Relaxed structures: Ca3Co on amorphous SiO2

The learned potential PET-MAD made the oxide and the electrode by melting and quenching. DFT then relaxed the atoms toward forces of 0.1 eV/Å.

A periodic stack of oxide and electrode (Ca26Co8O68Si34), relaxed in r2SCAN:
136
Lattice="10.5 0 0 0 10.5 0 0 0 26.4183" pbc="T T T"
O 5.298 1.908 0.334
Si 9.659 7.886 0.968
O 8.211 8.587 1.196
O 3.261 0.7 1.279
Si 6.704 9.155 1.28
O 0.236 8.924 1.56
O 10.001 6.482 1.733
Si 5.809 1.638 1.846
O 6.533 0.187 1.905
O 5.932 8.057 2.17
O 1.15 0.678 2.401
O 6.502 2.988 2.507
O 2.065 6.222 2.673
Si 2.705 1.118 2.8
Si 0.251 9.943 2.787
O 4.497 1.946 2.926
O 4.251 4.636 2.94
Si 0.469 5.989 2.963
O 9.242 10.402 3.231
O 0.299 4.41 3.256
Si 5.176 3.418 3.429
O 2.138 2.504 3.56
Si 3.296 5.782 3.654
Si 5.779 7.592 3.687
O 4.28 7.045 3.895
O 3.267 10.488 3.878
O 0.868 9.294 4.141
O 9.851 2.255 4.163
Si 0.736 3.131 4.152
O 6.871 6.507 4.254
O 0.007 6.816 4.275
Si 9.071 0.892 4.502
O 6.053 8.905 4.606
O 7.495 1.014 4.85
O 5.457 3.58 4.993
O 2.687 5.277 5.045
Si 3.564 10.436 5.466
O 4.796 1.006 5.7
O 1.022 3.415 5.74
Si 0.721 9.764 5.668
O 9.921 0.269 5.8
Si 7.318 6.421 5.836
Si 10.36 6.955 5.878
O 2.056 0.096 6.146
Si 6.399 0.959 6.063
O 8.765 7.047 6.153
Si 5.729 8.8 6.206
O 4.12 9.083 6.225
O 7.313 4.871 6.27
Si 6.103 3.795 6.48
Si 1.915 4.723 6.461
O 0.499 8.375 6.489
O 0.601 5.778 6.641
O 6.225 7.335 6.682
O 6.75 2.308 6.897
O 6.567 10.044 6.876
O 5.245 4.168 7.735
Ca 0.202 2.009 7.77
Ca 3.714 5.029 9.021
Ca 1.311 8.893 9.111
Ca 6.712 2.758 9.345
Ca 8.317 9.775 9.931
Co 0.349 0.891 10.051
Ca 3.244 1.446 10.64
Co 8.997 1.844 10.749
Ca 7.434 5.905 11.119
Ca 0.408 3.666 11.196
Co 6.001 3.516 11.751
Ca 4.208 8.418 11.815
Co 8.152 3.382 12.116
Ca 0.177 0.113 12.524
Ca 0.477 6.989 12.45
Ca 3.856 4.738 12.612
Ca 6.666 1.008 12.766
Co 9.254 4.896 13.29
Ca 7.756 7.968 14.119
Ca 6.729 4.483 14.506
Ca 3.309 1.059 14.69
Ca 9.349 2.491 14.8
Ca 1.372 4.824 15.226
Co 9.373 5.711 15.28
Ca 4.123 7.729 15.653
Ca 0.304 8.604 15.953
Ca 6.962 0.484 16.9
Co 7.515 3.404 16.943
Co 9.494 4.359 17.033
Ca 4.706 3.768 17.291
Ca 7.645 6.309 17.649
Ca 0.821 2.077 17.733
Ca 0.946 5.889 18.57
Si 0.419 9.338 18.958
O 7.697 0.309 19.084
Ca 7.994 2.616 19.281
O 0.662 0.506 19.551
O 6.987 8.239 19.593
O 9.538 8.975 19.867
O 1.621 8.668 19.978
Si 8.024 9.539 19.977
O 5.439 6.1 20.268
O 2.85 6.437 20.36
O 4.383 8.527 20.377
Si 5.787 7.694 20.542
O 1.483 2.559 20.833
Si 2.852 8.056 20.751
Si 0.904 1.046 21.047
O 3.665 4.039 20.988
Si 4.091 5.596 21.045
O 7.735 9.834 21.575
Si 2.327 3.551 21.794
O 1.854 0.192 22.106
O 10.129 0.943 22.113
O 6.3 7.763 22.078
O 1.435 4.852 22.236
O 2.712 8.098 22.379
O 4.257 6.035 22.605
Si 7.192 8.919 22.782
Si 0.63 0.206 23.233
O 2.726 2.792 23.161
Si 3.452 7.157 23.48
O 10.391 6.481 23.639
O 8.363 8.206 23.646
Si 1.124 5.423 23.748
O 0.229 9.255 23.812
O 6.213 9.771 23.757
Si 9.849 7.923 24.205
O 2.362 6.306 24.33
O 0.923 1.293 24.416
Si 1.839 2.645 24.52
O 4.342 8.046 24.488
O 0.985 4.049 24.654
Si 5.149 9.389 24.919
O 4.103 0.102 25.211
O 2.876 2.424 25.734
O 9.856 7.732 25.802
Si 3.848 1.269 26.315
O 6.011 9.129 26.253
